Relaxed structures: amorphous Si25Ag5Se70

A learned potential made each cell by melting and quenching, and DFT then relaxed it at 0 K.

A cell of the glass, with its volume free (Ag4Se69Si25), relaxed in r2SCAN+rVV10:
98
Lattice="14.2071 0 0 0 14.2071 0 0 0 14.2071" pbc="T T T"
Se 11.018 1.148 0.115
Se 8.504 4.203 0.229
Se 2.102 0.685 0.309
Si 1.215 12.788 0.397
Se 6.203 4.018 0.594
Si 10.916 8.523 0.551
Si 4.494 11.395 0.824
Si 13.64 6.483 1.037
Se 2.245 10.948 1.203
Se 13.27 12.577 1.19
Si 9.436 2.406 1.307
Se 2.801 3.872 1.446
Se 12.966 8.681 1.477
Se 5.025 13.468 1.543
Se 9.364 7.494 1.864
Se 7.642 1.319 2.228
Si 2.126 1.867 2.28
Se 5.746 10.198 2.346
Se 9.793 12.547 2.427
Se 13.919 5.133 2.73
Se 10.99 3.144 2.825
Se 5.952 4.827 2.867
Se 0.057 2.006 3.269
Si 3.992 3.764 3.414
Se 2.554 8.637 3.444
Si 5.288 12.179 3.41
Si 13.432 12.504 3.446
Si 8.54 13.988 3.652
Se 3.806 1.498 3.789
Ag 4.477 6.915 4.021
Ag 1.486 6.353 4.126
Si 9.977 7.481 4.082
Se 11.279 11.985 4.191
Se 0.361 14.174 4.511
Se 12.17 7.589 4.641
Si 10.02 3.859 4.765
Se 8.719 5.723 4.811
Se 14.138 10.737 4.779
Se 3.372 12.272 4.775
Se 6.809 13.071 4.871
Se 8.932 9.301 5.043
Si 2.246 10.225 4.986
Se 3.414 4.782 5.286
Se 9.865 0.511 5.413
Se 8.562 2.456 5.833
Se 4.96 9.896 5.828
Se 11.929 4.013 6.04
Se 5.694 7.676 6.346
Si 12.364 6.202 6.437
Ag 13.407 12.586 6.608
Se 0.434 6.081 6.762
Si 7.776 8.495 6.821
Se 2.341 9.582 7.251
Se 7.673 10.572 7.883
Se 5.344 10.931 7.905
Ag 9.114 13.261 7.897
Se 11.252 11.803 8.016
Se 8.482 6.708 8.061
Se 0.107 9.56 8.14
Se 11.728 1.428 8.307
Se 11.732 7.076 8.47
Se 1.219 2.863 8.638
Si 14 7.331 8.574
Se 7.053 0.264 8.746
Se 5.227 4.42 8.672
Si 11.993 13.513 9.209
Se 0.12 13.588 9.16
Si 13.688 1.611 9.469
Se 2.846 1.653 9.944
Se 5.54 8.038 10.046
Si 7.772 7.484 10.11
Si 4.368 3.275 10.421
Se 0.678 6.219 10.37
Si 5.547 5.808 10.501
Si 7.581 1.034 10.713
Se 9.359 8.997 10.71
Se 9.407 2.416 11.038
Se 0.658 10.919 11.104
Se 7.674 5.57 11.325
Se 8.018 11.607 11.292
Se 11.238 13.289 11.373
Se 2.331 9.324 11.528
Se 13.162 2.319 11.604
Se 5.924 2.26 11.799
Se 3.864 5.02 11.835
Si 11.125 1.267 12.012
Si 0.671 7.796 12.023
Se 13.039 9.162 11.979
Se 0.981 12.971 12.336
Se 4.972 13.418 12.334
Se 7.45 13.571 12.506
Si 8.45 9.806 12.732
Se 11.214 7.198 12.793
Se 4.957 11.145 12.782
Se 7.013 8.56 13.698
Se 12.106 5.359 13.946
Se 1.34 6.773 13.943
Se 10.333 10.539 13.869

A cell of the glass, with its volume free (Ag6Se71Si25), relaxed in r2SCAN+rVV10:
102
Lattice="14.1266 0 0 0 14.1266 0 0 0 14.1266" pbc="T T T"
Si 4.727 12.958 0.103
Si 1.516 8.61 0.215
Si 7.005 11.173 0.229
Se 11.587 8.977 0.365
Se 2.561 13.404 0.412
Ag 12.122 1.618 0.48
Se 9.479 5.866 0.453
Se 3.681 9.216 0.718
Se 7.802 9.219 1.135
Ag 0.519 11.841 1.279
Si 5.699 5.503 1.489
Se 6.55 3.382 1.587
Si 11.007 7.11 1.6
Se 3.448 5.437 1.86
Se 5.723 12.01 1.938
Se 12.762 5.799 2.143
Se 0.61 9.18 2.215
Ag 11.385 3.68 2.292
Se 10.248 1.437 2.461
Si 2.854 9.689 2.829
Se 3.238 1.772 3.024
Se 6.966 6.409 3.179
Se 13.569 0.197 3.328
Se 7.927 4.22 3.326
Se 10.279 8.2 3.432
Si 3.226 3.948 3.636
Se 6.93 1.055 3.861
Se 2.49 11.695 3.917
Se 4.351 8.417 4.073
Si 11.541 0.84 4.198
Se 1.093 4.438 4.392
Se 7.792 10.368 4.35
Si 4.951 1.741 4.63
Ag 12.248 5.113 4.637
Se 1.73 6.711 4.886
Se 13.216 9.834 4.885
Ag 7.439 12.882 4.858
Se 9.698 6.234 4.965
Se 0.94 0.348 5.174
Se 4.819 3.955 5.266
Si 6.029 9.462 5.323
Se 10.595 13.2 5.357
Se 11.457 2.66 5.595
Si 1.005 10.921 5.56
Si 0.132 8.046 5.871
Se 4.294 0.17 6.194
Se 6.589 7.529 6.511
Se 10.111 9.631 6.487
Se 0.396 12.787 6.722
Si 10.516 7.438 6.773
Se 12.779 6.609 6.88
Se 5.098 10.841 6.913
Se 8.986 4.597 6.977
Se 1.719 9.293 7.012
Se 8.17 0.887 7.311
Si 10.32 0.088 7.402
Se 11.918 1.7 7.759
Se 7.049 11.852 7.79
Se 2.553 5.218 7.992
Si 4.005 0.971 8.317
Se 5.296 8.227 8.402
Se 9.437 6.354 8.458
Se 11.488 9.338 8.487
Se 1.828 1.626 8.629
Se 11.054 12.812 9.037
Se 5.472 2.553 9.069
Se 4.094 12.99 9.268
Si 7.529 1.564 9.426
Si 1.789 3.71 9.517
Se 7.878 10.331 9.543
Si 10.118 10.798 9.593
Se 13.728 4.221 9.88
Se 5.588 6.414 9.906
Si 3.338 6.036 9.957
Se 8.8 3.348 10.073
Se 2.241 8.039 10.363
Se 0.505 12.724 10.558
Se 7.713 13.827 10.704
Se 11.995 1.131 11.021
Se 12.461 7.251 11.076
Se 2.762 13.245 11.167
Se 3.013 4.28 11.38
Si 13.288 2.896 11.738
Se 8.903 7.936 11.696
Se 11.092 10.864 11.672
Si 0.477 7.758 11.8
Si 13.703 0.031 12.116
Se 7.852 3.489 12.232
Si 11.053 8.656 12.292
Se 1.02 1.781 12.502
Se 5.559 11.413 12.593
Se 0.454 9.879 12.724
Si 7.682 0.24 12.946
Ag 2.721 11.205 13.017
Se 9.122 1.927 13.442
Se 12.286 3.987 13.365
Se 5.963 6.48 13.526
Se 5.556 0.858 13.562
Se 1.124 6.506 13.594
Si 8.046 7.473 13.786
Se 8.751 12.608 13.983
Se 12.839 13.236 13.981

A cell of the glass, with its volume free (Ag4Se69Si25), relaxed in r2SCAN+rVV10:
98
Lattice="14.229 0 0 0 14.229 0 0 0 14.229" pbc="T T T"
Se 6.536 4.576 0.049
Se 11.477 13.959 0.029
Se 8.732 7.724 0.09
Se 3.254 2.946 0.372
Se 2.809 13.772 0.565
Se 14.109 1.851 0.767
Se 11.674 4.31 0.807
Se 6.121 1.294 1.57
Se 0.734 9.456 1.589
Si 6.955 13.412 1.684
Si 3.826 1.218 1.769
Se 5.281 7.757 1.753
Se 11.762 7.631 1.926
Si 12.27 2.45 1.982
Si 6.36 5.703 2.033
Se 10.897 0.652 2.172
Se 5.215 12.005 2.337
Si 13.071 9.257 2.82
Se 0.779 5.495 2.966
Se 12.152 11.342 2.975
Se 8.412 5.925 3.092
Se 1.715 10.886 3.237
Se 8.485 12.829 3.289
Se 8.594 3.591 3.422
Se -0.001 0.004 3.615
Se 5.065 4.552 3.561
Si 13.004 6.475 3.564
Si 6.761 11.474 3.878
Se 3.22 1.764 3.956
Se 7.239 9.218 4.008
Si 14.069 12.004 4.004
Se 12.641 2.887 4.228
Se 2.231 6.799 4.221
Se 11.633 4.993 4.605
Si 6.745 3.524 4.748
Se 13.315 8.309 4.887
Si 1.697 0.44 5.081
Se 6.188 1.373 5.266
Se 2.911 12.77 5.6
Si 7.581 9.994 6.121
Se 6.176 11.802 6.07
Se 13.655 11.573 6.234
Se 9.83 10.432 6.262
Se 8.243 1.107 6.48
Se 2.061 5.961 6.463
Se 2.846 9.506 6.677
Se 0.825 1.604 6.789
Se 6.972 4.612 6.781
Si 1.574 11.42 6.917
Se 11.478 0.128 7.589
Si 1.625 7.85 7.688
Si 8.056 2.938 7.91
Ag 2.565 3.07 7.883
Se 13.759 8.648 8.146
Se 7.117 8.953 8.068
Ag 7.149 13.461 8.178
Se 10.212 3.644 8.316
Se 4.771 0.375 8.441
Si 9.165 9.954 8.373
Ag 2.093 0.511 8.929
Se 1.871 12.104 9.118
Si 11.272 1.803 9.158
Se 10.584 8.481 9.309
Si 10.834 13.151 9.421
Se 8.814 11.959 9.552
Se 2.151 7.075 9.785
Se 13.251 2.715 9.904
Se 3.913 3.787 9.882
Si 5.168 1.862 10.031
Se 12.21 11.427 9.991
Se 7.351 2.645 10.057
Si 0.145 8.147 10.29
Si 0.141 11.801 10.614
Se 4.078 9.612 10.766
Se 10.393 0.576 10.895
Se 12.872 6.577 10.947
Se 4.619 11.918 11.22
Se 6.368 6.967 11.314
Se 9.683 9.079 11.43
Se 1.501 1.116 11.577
Ag 2.126 3.998 11.599
Se 0.435 9.85 11.814
Se 9.407 5.273 11.878
Se 12.117 3.273 11.963
Se 5.278 0.888 12.152
Se 0.251 13.385 12.295
Si 5.286 8.605 12.457
Si 10.241 7.255 12.649
Si 7.632 6.145 13.029
Si 3.243 1.138 13.168
Se 12.446 7.152 13.25
Se 6.698 10.108 13.431
Se 0.932 5.151 13.451
Se 4.84 11.588 13.504
Si 13.523 3.695 13.733
Se 7.916 13.384 13.825
Se 3.908 7.618 14.063
Se 9.956 12.228 14.118

A cell of the glass, with its volume free (Ag6Se71Si25), relaxed in r2SCAN+rVV10:
102
Lattice="14.1423 0 0 0 14.1423 0 0 0 14.1423" pbc="T T T"
Se 2.192 0.084 0.026
Si 7.621 1.998 0.091
Se 12.731 1.976 0.063
Se 7.158 4.202 0.1
Si 11.61 3.853 0.235
Si 13.404 9.258 0.154
Se 7.262 8.606 0.316
Se 1.283 8.536 0.39
Se 4.481 6.291 0.49
Se 4.289 11.64 0.547
Se 5.793 0.692 0.591
Si 4.954 4.009 0.592
Si 6.33 10.618 0.927
Se 12.722 5.7 1.077
Se 13.345 12.897 1.334
Se 1.794 4.056 1.379
Se 11.761 9.495 1.778
Se 9.016 1.589 1.895
Se 10.07 3.701 1.974
Ag 1.982 1.305 2.213
Se 2.6 11.408 2.208
Se 7.697 7.345 2.357
Si 5.415 6.883 2.493
Si 0.054 4.811 2.593
Si 3.804 3.749 2.668
Si 12.457 11.405 2.809
Se 4.106 8.7 2.877
Se 7.073 11.1 3.06
Se 13.568 1.268 3.195
Se 10.549 12.592 3.319
Se 1.075 6.53 3.658
Se 4.938 5.274 4.015
Si 5.144 10.339 4.109
Se 3.447 2.172 4.213
Se 13.202 3.44 4.184
Se 3.579 11.997 4.263
Ag 8.349 8.904 4.408
Se 13.893 10.756 4.486
Se 8.373 5.252 4.823
Se 0.544 0.362 5.188
Se 13.424 7.01 5.16
Ag 1.678 3.767 5.297
Si 10.303 13.268 5.494
Si 13.771 12.574 5.917
Se 10.342 1.359 6.025
Se 10.499 5.205 5.977
Se 8.167 12.753 6.047
Se 5.956 9.954 6.207
Se 6.984 2.314 6.428
Se 2.528 8.077 6.407
Ag 12.289 9.321 6.476
Se 9.687 9.009 6.586
Se 7.352 6.155 6.79
Se 11.759 12.325 6.967
Si 8.399 0.664 7.06
Si 0.574 7.064 7.05
Si 9.502 6.843 7.257
Se 4.264 11.183 7.387
Se 1.1 4.842 7.626
Se 1.017 12.031 7.65
Se 3.87 0.735 7.68
Se 4.485 4.524 7.673
Si 5.345 2.434 8.01
Se 13.028 4.049 7.968
Si 3.395 9.209 8.214
Se 13.315 7.863 8.564
Se 5.352 8.264 8.913
Ag 13.543 10.421 8.986
Se 0.775 14.14 9.09
Se 8.192 0.004 9.256
Se 9.372 3.422 9.341
Se 10.034 6.936 9.51
Si 2.864 0.747 9.748
Si 4.997 4.713 9.912
Se 10.996 11.108 9.943
Se 1.914 9.406 9.967
Se 5.821 2.619 10.228
Se 12.919 4.435 10.318
Se 11.718 0.762 10.436
Se 1.552 2.432 10.386
Si 9.498 1.443 10.466
Si 10.707 4.904 10.466
Se 3.129 5.804 10.727
Si 4.804 7.348 10.906
Se 6.605 5.955 10.981
Se 3.507 10.586 11.282
Si 11.84 12.788 11.311
Se 4.277 13.887 11.265
Se 7.652 10.595 11.647
Se 14.128 12.569 11.639
Si 9.932 10.584 11.927
Se 12.582 8.334 12.4
Se 4.378 8.829 12.591
Se 9.192 1.243 12.724
Ag 0.698 1.768 12.736
Se 10.276 4.985 12.733
Se 10.248 8.5 12.728
Se 3.785 3.235 12.919
Si 3.996 0.978 13.245
Se 10.713 12.279 13.223
Se 7.105 12.085 13.412
Se 0.286 11.38 13.878

A cell of the glass, with its volume free (Ag4Se69Si25), relaxed in r2SCAN+rVV10:
98
Lattice="14.2001 0 0 0 14.2001 0 0 0 14.2001" pbc="T T T"
Se 6.387 13.504 0.627
Se 8.689 2.377 0.764
Si 6.613 1.518 1.065
Se 4.32 5.903 1.237
Se 13.383 9.653 1.232
Ag 4.864 10.207 1.422
Se 1.682 14.065 1.656
Si 12.316 0.66 1.815
Se 12.868 2.927 1.997
Se 11.367 5.953 2.049
Se 7.335 10.221 1.959
Se 9.965 12.343 1.995
Se 10.805 8.273 2.093
Si 7.673 12.394 2.227
Se 2.597 11.168 2.355
Se 13.836 13.425 2.7
Si 8.126 3.338 2.782
Se 7.734 5.588 2.866
Se 2.859 8.685 2.944
Se 10.592 0.098 3.199
Se 6.187 2.2 3.197
Se 2.635 1.305 3.253
Si 9.844 5.473 3.725
Ag 0.521 2.471 3.937
Si 11.618 8.289 4.237
Se 7.134 13.443 4.201
Se 9.852 3.253 4.283
Se 13.824 7.686 4.367
Se 2.751 12.059 4.536
Si 4.051 8.746 4.887
Se 6.204 7.95 5.028
Se 5.059 4.579 5.11
Se 10.259 6.89 5.448
Se 11.679 10.272 5.351
Se 4.617 10.912 5.353
Se 8.251 11.822 5.549
Se 12.955 3.133 5.751
Se 2.693 7.333 6.076
Si 13.5 9.099 6.139
Si 0.643 2.289 6.393
Se 4.179 2.848 6.426
Si 5.762 6.25 6.525
Se 0.559 0.092 6.889
Se 0.923 10.43 7.027
Se 2.893 13.897 7.221
Se 2.138 3.716 7.287
Se 6.297 0.247 7.485
Se 7.81 6.187 7.549
Si 7.739 12.653 7.617
Se 4.102 6.922 7.94
Se 13.029 7.781 7.962
Se 9.91 13.007 8.139
Se 9.096 2.545 8.178
Se 6.524 11.066 8.796
Si 0.026 9.444 8.914
Si 8.009 4.382 8.961
Se 2.976 12.361 8.985
Si 7.236 1.59 9.158
Se 5.985 3.519 9.505
Se 11.237 5.418 9.52
Se 9.865 9.197 9.576
Se 13.028 11.247 9.655
Se 13.124 2.237 10.111
Se 2.769 1.634 10.286
Si 7.773 9.777 10.253
Se 0.52 5.408 10.387
Se 6.489 7.883 10.449
Se 1.711 8.835 10.382
Se 10.069 12.913 10.5
Si 11.024 10.866 10.638
Se 9.212 5.203 10.748
Si 12.741 4.353 10.868
Si 2.54 13.585 10.888
Ag 5.932 12.625 10.967
Se 7.498 0.618 11.133
Si 0.737 1.623 11.371
Si 0.497 7.332 11.632
Se 0.364 13.615 11.582
Ag 4.994 1 11.806
Se 4.121 5.439 11.944
Se 12.542 7.983 11.932
Se 7.496 10.648 12.376
Se 3.789 12.719 12.493
Si 6.364 8.654 12.579
Se 10.947 10.905 12.942
Se 11.897 4.413 12.998
Se 4.169 9.077 13.198
Se 1.03 2.768 13.313
Si 12.882 9.809 13.276
Se 7.51 5.209 13.419
Si 3.456 6.897 13.574
Se 11.998 0.612 13.748
Se 0.633 10.809 13.713
Si 5.304 4.692 13.761
Se 1.21 7.006 13.789
Si 13.039 2.657 13.909
Se 4.871 2.437 14.007
Se 7.545 7.465 14.134

A cell of the glass, with its volume free (Ag6Se71Si25), relaxed in r2SCAN+rVV10:
102
Lattice="14.3064 0 0 0 14.3064 0 0 0 14.3064" pbc="T T T"
Se 1.345 9.957 0.035
Se 11.946 9.074 0.095
Se 3.497 0.666 0.224
Se 9.115 12.324 0.162
Se 6.643 2.689 0.252
Si 2.292 2.591 0.402
Se 11.976 11.433 0.448
Se 14.29 2.254 0.501
Se 0.211 6.686 0.471
Se 6.922 13.197 0.502
Se 1.493 12.316 0.709
Ag 13.438 13.954 0.691
Si 13.955 8.804 1.108
Se 4.51 9.092 1.075
Si 10.41 3.028 1.33
Si 7.445 0.904 1.437
Si 4.859 1.998 1.513
Se 9.188 4.907 1.553
Se 9.602 1.037 2.139
Se 3.384 3.615 2.121
Se 1.863 6.692 2.157
Se 7.239 7.1 2.826
Se 12.071 3.411 2.869
Si 5.857 8.803 2.929
Se 1.576 12.518 2.998
Se 10.468 10.407 3.122
Se 5.941 0.956 3.214
Se 12.649 13.727 3.237
Se 11.425 7.162 3.287
Se 14.1 9.392 3.331
Se 6.74 10.897 3.295
Si 10.578 5.066 3.369
Se 3.895 12.163 3.422
Se 0.719 5.777 3.998
Si 11.229 12.313 4.188
Si 13.463 7.425 4.359
Se 4.068 8.396 4.374
Se 7.513 3.545 4.529
Se 5.702 5.041 4.493
Si 8.676 10.799 4.521
Se 9.115 13.036 4.857
Ag 8.511 7.362 5.085
Si 3.746 10.55 5.061
Se 9.388 4.844 5.379
Se 3.934 4.161 5.95
Se 1.678 10.853 6.051
Se 12.397 11.583 6.07
Ag 11.13 9.083 6.287
Se 8.604 9.539 6.397
Se 13.15 7.511 6.582
Se 13.118 0.484 6.73
Se 5.098 11.091 6.83
Se 6.244 0.779 7.168
Se 5.367 7.442 7.255
Se 9.656 1.529 7.386
Se 2.816 14.155 7.381
Si 3.094 11.887 7.579
Si 4.773 5.276 7.715
Ag 0.585 8.928 7.843
Se 10.667 12.145 7.832
Si 11.262 0.085 8.04
Se 14.229 1.919 8.275
Se 6.786 4.357 8.311
Si 7.982 0.55 8.617
Si 4.634 0.285 8.679
Se 8.277 12.672 9.028
Se 3.135 5.45 9.333
Se 11.124 6.097 9.269
Se 14.28 12.36 9.359
Se 5.686 8.062 9.529
Si 2.138 11.488 9.673
Si 14.011 0.297 9.849
Se 4.046 2.073 9.966
Se 5.293 12.79 9.988
Si 6.082 3.127 10.091
Se 1.811 9.299 10.083
Se 9.935 4.259 10.223
Se 11.723 0.365 10.29
Se 8.857 8.677 10.442
Se 12.347 9.295 10.432
Ag 11.371 11.838 10.58
Se 7.708 1.622 10.668
Si 4.68 6.339 10.745
Si 10.884 7.655 10.939
Se 13.469 4.275 11.321
Se 3.258 12.689 11.252
Se 0.877 0.73 11.725
Se 5.883 4.658 11.793
Ag 0.057 9.88 12.027
Se 5.876 10.149 12.031
Si 11.279 4.371 12.062
Se 8.997 12.136 12.076
Si 8.157 9.98 12.213
Si 0.34 2.802 12.565
Se 3.677 7.24 12.601
Se 12.911 12.303 12.821
Se 2.312 3.904 12.854
Se 10.951 6.471 12.96
Se 10.825 2.541 13.411
Si 5.478 8.372 13.449
Se 7.375 7.125 13.518
Se 8.5 9.097 14.298
